Relaxed structures: P63/mmc Ti2GaC(10-10) on F-43m BN(110)

2 cells of Ti2GaC(10-10) on 9 of BN(110), with [1-210] along [1-11]; the film is strained by +2.0% and −0.4% in the plane and −0.4% along its normal. The learned potential PET-MAD placed the film on the substrate, for up to three pairs of terminations. DFT then relaxed up to 6 Å on each side of the interface, with the rest of the substrate held and the rest of the film rigid, and the same atoms of each slab alone.

The interface (99 B, 20 C, 20 Ga, 99 N and 40 Ti atoms), relaxed in r2SCAN+rVV10:
278
Lattice="-5.1061 3.6106 0 -7.6592 -10.8317 0 0 0 40.96" pbc="T T F"
N -11.489 -8.067 6.686
N -8.936 -8.067 6.686
N -6.383 -8.067 6.686
N -8.936 -4.456 6.686
N -6.383 -4.456 6.686
N -3.83 -4.456 6.686
N -6.383 -0.846 6.686
N -3.83 -0.846 6.686
N -1.277 -0.846 6.686
B -10.213 -7.411 6.905
B -7.66 -7.411 6.905
B -10.213 -3.8 6.905
B -7.66 -3.8 6.905
B -5.107 -3.8 6.905
B -7.66 -0.19 6.905
B -5.107 -0.19 6.905
B -2.554 -0.19 6.905
B -5.107 3.421 6.905
N -7.659 -9.908 7.926
B -8.936 -9.031 7.909
N -10.213 -6.298 7.926
N -7.659 -6.298 7.926
N -5.106 -6.298 7.926
B -11.489 -5.42 7.909
B -8.936 -5.42 7.909
B -6.383 -5.42 7.909
N -7.659 -2.687 7.926
N -5.106 -2.687 7.926
N -2.553 -2.687 7.926
B -8.936 -1.809 7.909
B -6.383 -1.809 7.909
B -3.83 -1.809 7.909
N -5.106 0.923 7.926
N -2.553 0.923 7.926
B -6.383 1.801 7.909
B -3.83 1.801 7.909
N -8.936 -8.125 9.233
N -6.383 -8.125 9.233
B -10.212 -7.225 9.25
B -7.659 -7.225 9.25
N -8.936 -4.515 9.233
N -6.383 -4.515 9.233
N -3.83 -4.515 9.233
B -10.212 -3.614 9.25
B -7.659 -3.614 9.25
B -5.106 -3.614 9.25
N -6.383 -0.904 9.233
N -3.83 -0.904 9.233
N -1.277 -0.904 9.233
B -7.659 -0.004 9.25
B -5.106 -0.004 9.25
B -2.553 -0.004 9.25
N -3.83 2.706 9.233
B -5.106 3.607 9.25
N -7.659 -9.929 10.502
B -8.936 -9.026 10.502
B -6.383 -9.026 10.502
N -10.212 -6.318 10.502
N -7.659 -6.319 10.502
N -5.106 -6.318 10.502
B -8.936 -5.416 10.502
B -6.383 -5.416 10.502
B -3.83 -5.416 10.502
N -7.659 -2.708 10.502
N -5.106 -2.708 10.502
N -2.553 -2.708 10.502
B -6.383 -1.805 10.502
B -3.83 -1.805 10.502
B -1.277 -1.805 10.502
N -5.106 0.903 10.502
N -2.553 0.903 10.502
B -3.83 1.805 10.502
N -8.936 -8.124 11.778
N -6.383 -8.124 11.778
B -10.212 -7.221 11.778
B -7.659 -7.221 11.778
B -5.106 -7.221 11.778
N -8.936 -4.513 11.778
N -6.383 -4.513 11.778
N -3.83 -4.513 11.778
B -7.659 -3.611 11.778
B -5.106 -3.611 11.778
B -2.553 -3.611 11.778
N -6.383 -0.903 11.778
N -3.83 -0.903 11.778
N -1.276 -0.903 11.778
B -5.106 0 11.778
B -2.553 0 11.778
B 0 0 11.778
N -3.83 2.708 11.778
N -7.659 -9.929 13.055
B -8.936 -9.026 13.055
B -6.383 -9.026 13.055
N -10.212 -6.318 13.055
N -7.659 -6.319 13.055
N -5.106 -6.318 13.055
B -8.936 -5.416 13.055
B -6.383 -5.416 13.055
B -3.83 -5.416 13.055
N -7.659 -2.708 13.055
N -5.106 -2.708 13.055
N -2.553 -2.708 13.055
B -6.383 -1.805 13.055
B -3.83 -1.805 13.055
B -1.277 -1.805 13.055
N -5.106 0.903 13.055
N -2.553 0.903 13.055
B -3.83 1.805 13.055
N -8.936 -8.124 14.332
N -6.383 -8.124 14.332
B -10.212 -7.221 14.332
B -7.659 -7.221 14.332
B -5.106 -7.221 14.332
N -8.936 -4.513 14.332
N -6.383 -4.513 14.332
N -3.83 -4.513 14.332
B -7.659 -3.611 14.332
B -5.106 -3.611 14.332
B -2.553 -3.611 14.332
N -6.383 -0.903 14.332
N -3.83 -0.903 14.332
N -1.276 -0.903 14.332
B -5.106 0 14.332
B -2.553 0 14.332
B 0 0 14.332
N -3.83 2.708 14.332
N -7.659 -9.929 15.608
B -8.936 -9.026 15.608
B -6.383 -9.026 15.608
N -10.212 -6.318 15.608
N -7.659 -6.319 15.608
N -5.106 -6.318 15.608
B -8.936 -5.416 15.608
B -6.383 -5.416 15.608
B -3.83 -5.416 15.608
N -7.659 -2.708 15.608
N -5.106 -2.708 15.608
N -2.553 -2.708 15.608
B -6.383 -1.805 15.608
B -3.83 -1.805 15.608
B -1.276 -1.805 15.608
N -5.106 0.903 15.608
N -2.553 0.903 15.608
B -3.83 1.805 15.608
N -11.485 -8.123 16.891
N -8.933 -8.124 16.883
N -6.383 -8.131 16.874
B -10.21 -7.225 16.876
B -7.656 -7.231 16.861
N -8.929 -4.518 16.877
N -6.387 -4.52 16.881
N -3.836 -4.523 16.875
B -10.209 -3.621 16.864
B -7.656 -3.611 16.872
B -5.111 -3.618 16.87
B -2.558 -3.618 16.87
N -6.383 -0.9 16.887
N -3.832 -0.903 16.886
N -1.279 -0.904 16.875
B -5.101 0.002 16.889
B -2.556 -0.007 16.885
B -0.005 -0.009 16.878
N -7.666 -9.924 18.172
B -8.93 -9.039 18.182
N -10.195 -6.31 18.156
N -7.641 -6.323 18.186
N -5.116 -6.326 18.189
B -11.476 -5.449 18.156
B -8.929 -5.433 18.198
B -6.379 -5.43 18.212
B -3.841 -5.43 18.208
N -7.661 -2.685 18.196
N -5.123 -2.688 18.196
N -2.576 -2.699 18.155
B -6.393 -1.783 18.224
B -3.84 -1.817 18.187
N -5.092 0.927 18.169
N -2.547 0.921 18.212
B -6.386 1.778 18.163
B -3.831 1.809 18.188
B -7.608 -7.406 19.221
B -10.183 -3.817 19.213
B -7.654 -3.788 19.218
B -5.118 -3.801 19.224
B -7.706 -0.162 19.232
B -5.147 3.498 19.34
N -8.898 -8.059 19.416
N -6.348 -8.143 19.437
N -11.489 -8.016 19.448
B -10.184 -7.257 19.372
N -8.92 -4.468 19.421
N -6.394 -4.468 19.433
N -3.864 -4.484 19.41
N -3.844 -0.891 19.4
N -1.287 -0.947 19.399
N -6.427 -0.792 19.438
B -5.118 -0.05 19.394
B -2.557 -0.143 19.351
Ti -11.45 -6.171 21.213
Ti -6.397 0.815 21.34
Ga -3.974 1.817 21.341
Ti -9.049 -8.058 21.467
Ti -3.899 -0.857 21.45
Ga -1.222 0.029 21.615
C -3.305 -2.772 22.141
C -7.044 -7.979 22.19
C -9.585 -6.2 22.227
C -5.818 -0.959 22.271
Ti -7.681 -6.23 23.125
Ti -10.268 -4.434 23.131
Ti -5.17 -2.737 23.135
Ti -7.741 -0.909 23.117
Ga -2.662 0.977 23.559
Ga -5.107 2.69 23.651
Ti -2.573 -1.753 23.948
Ti -7.735 -9.013 23.978
Ti -10.281 -7.183 23.991
Ga -7.728 -3.567 24.034
Ti -5.156 0.032 24.015
Ga -5.153 -5.392 24.055
C -8.347 -7.171 24.869
C -10.906 -5.366 24.87
C -4.518 -1.793 24.871
C -7.088 0.017 24.87
Ti -6.431 -7.168 25.758
Ti -8.977 -5.359 25.76
Ti -3.892 -3.598 25.75
Ti -6.452 -1.799 25.758
Ga -1.35 0.044 25.86
Ga -3.866 1.825 25.915
Ti -9.009 -8.12 26.639
Ti -11.562 -6.315 26.639
Ga -6.438 -4.48 26.627
Ga -8.991 -2.675 26.627
Ti -3.866 -0.842 26.637
Ti -6.419 0.963 26.637
C -7.074 -8.092 27.519
C -9.627 -6.287 27.519
C -3.246 -2.676 27.517
C -5.799 -0.871 27.517
Ti -7.694 -6.258 28.398
Ti -10.247 -4.453 28.398
Ti -5.18 -2.704 28.396
Ti -7.734 -0.899 28.396
Ga -2.608 0.935 28.408
Ga -5.161 2.741 28.408
Ti -7.733 -9.022 29.266
Ti -10.286 -7.216 29.266
Ga -5.163 -5.384 29.278
Ga -7.716 -3.579 29.278
Ti -2.588 -1.747 29.263
Ti -5.141 0.059 29.263
C -4.512 -1.76 30.149
C -7.065 0.045 30.149
C -8.36 -7.202 30.151
C -10.913 -5.397 30.151
Ti -6.419 -7.162 31.01
Ti -8.972 -5.357 31.01
Ti -3.903 -3.606 31.008
Ti -6.456 -1.801 31.008
Ga -1.329 0.032 31.042
Ga -3.882 1.837 31.042
Ga -6.432 -4.485 31.786
Ga -8.985 -2.679 31.786
Ti -9.009 -8.121 31.895
Ti -11.562 -6.316 31.895
Ti -3.862 -0.842 31.893
Ti -6.415 0.963 31.893
C -7.096 -8.124 32.846
C -9.649 -6.319 32.846
C -3.221 -2.646 32.844
C -5.775 -0.84 32.844
Ti -7.679 -6.239 33.507
Ti -10.232 -4.434 33.507
Ti -5.192 -2.723 33.5
Ti -7.745 -0.918 33.5
Ga -5.157 -5.387 34.241
Ga -7.71 -3.582 34.241

The strained slab of P63/mmc Ti2GaC(10-10) alone (20 C, 20 Ga and 40 Ti atoms), relaxed in r2SCAN+rVV10:
80
Lattice="-5.1061 3.6106 0 -7.6592 -10.8317 0 0 0 26.88" pbc="T T F"
Ga -1.321 0.115 6.795
Ga -3.874 1.92 6.795
Ti -8.993 -8.027 7.421
Ti -11.546 -6.221 7.421
Ti -3.863 -0.771 7.42
Ti -6.416 1.034 7.42
C -7.03 -7.96 8.096
C -9.584 -6.155 8.096
C -3.272 -2.643 8.094
C -5.825 -0.838 8.094
Ti -7.68 -6.171 9.069
Ti -10.233 -4.365 9.069
Ti -5.176 -2.627 9.068
Ti -7.729 -0.822 9.068
Ga -2.598 1.017 9.173
Ga -5.15 2.822 9.173
Ti -7.723 -8.939 9.917
Ti -10.276 -7.134 9.917
Ti -2.579 -1.664 9.915
Ti -5.133 0.141 9.915
Ga -5.151 -5.302 9.957
Ga -7.704 -3.497 9.957
C -8.338 -7.102 10.805
C -10.891 -5.296 10.805
C -4.517 -1.696 10.803
C -7.07 0.109 10.803
Ti -6.413 -7.088 11.681
Ti -8.966 -5.282 11.681
Ti -3.889 -3.515 11.679
Ti -6.442 -1.71 11.679
Ga -1.32 0.114 11.672
Ga -3.875 1.92 11.672
Ti -8.999 -8.038 12.565
Ti -11.552 -6.233 12.565
Ga -6.429 -4.398 12.553
Ga -8.982 -2.593 12.553
Ti -3.856 -0.76 12.563
Ti -6.409 1.045 12.563
C -7.064 -8.01 13.445
C -9.617 -6.205 13.445
C -3.237 -2.594 13.442
C -5.79 -0.789 13.442
Ti -7.685 -6.176 14.324
Ti -10.238 -4.371 14.324
Ti -5.171 -2.622 14.321
Ti -7.724 -0.817 14.321
Ga -2.599 1.017 14.333
Ga -5.152 2.823 14.333
Ti -7.723 -8.94 15.191
Ti -10.277 -7.134 15.191
Ga -5.153 -5.302 15.203
Ga -7.706 -3.497 15.203
Ti -2.579 -1.665 15.189
Ti -5.132 0.141 15.189
C -8.35 -7.12 16.077
C -10.903 -5.315 16.077
C -4.503 -1.678 16.074
C -7.056 0.127 16.074
Ti -6.409 -7.08 16.935
Ti -8.963 -5.275 16.935
Ti -3.894 -3.524 16.933
Ti -6.447 -1.719 16.933
Ga -1.32 0.114 16.968
Ga -3.873 1.919 16.968
Ga -6.423 -4.403 17.712
Ga -8.976 -2.597 17.712
Ti -8.999 -8.039 17.82
Ti -11.553 -6.234 17.82
Ti -3.853 -0.76 17.818
Ti -6.406 1.045 17.818
C -7.087 -8.042 18.771
C -9.64 -6.237 18.771
C -3.212 -2.564 18.77
C -5.765 -0.758 18.77
Ti -7.67 -6.157 19.432
Ti -10.223 -4.352 19.432
Ti -5.183 -2.641 19.426
Ti -7.736 -0.836 19.426
Ga -5.148 -5.305 20.166
Ga -7.701 -3.5 20.166
